Relaxed crystal structures

TlAgS2 (I-42d), relaxed in r2SCAN+rVV10:
{"group": "I-42d", "cell": {"a": 5.895, "c": 11.638}, "sites": [["Ag", "4a", 0, 0, 0], ["Tl", "4b", 0, 0, 0.5], ["S", "8d", 0.2452, 0.25, 0.125]]}

Tl5AgS8 (P-4), relaxed in r2SCAN+rVV10:
{"group": "P-4", "cell": {"a": 5.697, "c": 11.23}, "sites": [["Ag", "1a", 0, 0, 0], ["Tl", "1d", 0.5, 0.5, 0.5], ["Tl", "1b", 0, 0, 0.5], ["Tl", "1c", 0.5, 0.5, 0], ["Tl", "2g", 0, 0.5, 0.2274], ["S", "4h", 0.2805, 0.2177, 0.1374], ["S", "4h", 0.7722, 0.7285, 0.6384]]}

TlGeS (P-3m1), relaxed in r2SCAN+rVV10:
{"group": "P-3m1", "cell": {"a": 4.119, "c": 11.193}, "sites": [["Ge", "2d", "1/3", "2/3", 0.0324], ["S", "2d", "1/3", "2/3", 0.2321], ["Tl", "2d", "1/3", "2/3", 0.628]]}

Tl4Ge8S3 (P-3m1), relaxed in r2SCAN+rVV10:
{"group": "P-3m1", "cell": {"a": 4.035, "c": 27.533}, "sites": [["Ge", "2c", 0, 0, 0.0445], ["Ge", "2d", "1/3", "2/3", 0.0738], ["Ge", "2d", "1/3", "2/3", 0.1628], ["Ge", "2d", "1/3", "2/3", 0.8089], ["S", "2d", "1/3", "2/3", 0.7278], ["Tl", "2c", 0, 0, 0.3306], ["Tl", "2d", "1/3", "2/3", 0.5625], ["S", "1b", 0, 0, 0.5]]}

Tl3Ge3S2 (P-3m1), relaxed in r2SCAN+rVV10:
{"group": "P-3m1", "cell": {"a": 4.044, "c": 30.573}, "sites": [["Ge", "2d", "1/3", "2/3", 0.0132], ["Ge", "2d", "1/3", "2/3", 0.0933], ["Ge", "2c", 0, 0, 0.1187], ["S", "2c", 0, 0, 0.1918], ["Tl", "2d", "1/3", "2/3", 0.244], ["Tl", "2c", 0, 0, 0.3402], ["S", "2d", "1/3", "2/3", 0.3964], ["Tl", "2d", "1/3", "2/3", 0.5476]]}

Tl4Ge7S3 (P-3m1), relaxed in r2SCAN+rVV10:
{"group": "P-3m1", "cell": {"a": 4.037, "c": 51.794}, "sites": [["Ge", "2c", 0, 0, 0.0236], ["Ge", "2d", "1/3", "2/3", 0.0392], ["Ge", "2d", "1/3", "2/3", 0.0865], ["Ge", "2d", "1/3", "2/3", 0.8985], ["S", "2d", "1/3", "2/3", 0.8554], ["Tl", "2d", "1/3", "2/3", 0.1755], ["Tl", "2d", "1/3", "2/3", 0.7675], ["S", "2d", "1/3", "2/3", 0.2657], ["Tl", "2c", 0, 0, 0.2989], ["Tl", "2d", "1/3", "2/3", 0.3559], ["S", "2c", 0, 0, 0.3868], ["Ge", "2c", 0, 0, 0.4299], ["Ge", "2d", "1/3", "2/3", 0.4449], ["Ge", "2d", "1/3", "2/3", 0.4922]]}

Tl4Ge8S3 (R-3m), relaxed in r2SCAN+rVV10:
{"group": "R-3m", "cell": {"a": 4.036, "c": 82.314}, "sites": [["Ge", "6c", 0, 0, 0.0149], ["Ge", "6c", 0, 0, 0.358], ["Ge", "6c", 0, 0, 0.3877], ["Ge", "6c", 0, 0, 0.7305], ["S", "6c", 0, 0, 0.7577], ["Tl", "6c", 0, 0, 0.4437], ["Tl", "6c", 0, 0, 0.1458], ["S", "3b", 0, 0, 0.5]]}

Tl4Ge8S3 (P-3m1), relaxed in r2SCAN+rVV10:
{"group": "P-3m1", "cell": {"a": 3.923, "c": 27.397}, "sites": [["Ge", "2d", "1/3", "2/3", 0.0151], ["Ge", "2d", "1/3", "2/3", 0.1049], ["Ge", "2c", 0, 0, 0.1401], ["Tl", "2d", "1/3", "2/3", 0.2218], ["Tl", "2c", 0, 0, 0.3262], ["S", "2d", "1/3", "2/3", 0.6082], ["Ge", "2d", "1/3", "2/3", 0.4455], ["S", "1b", 0, 0, 0.5]]}
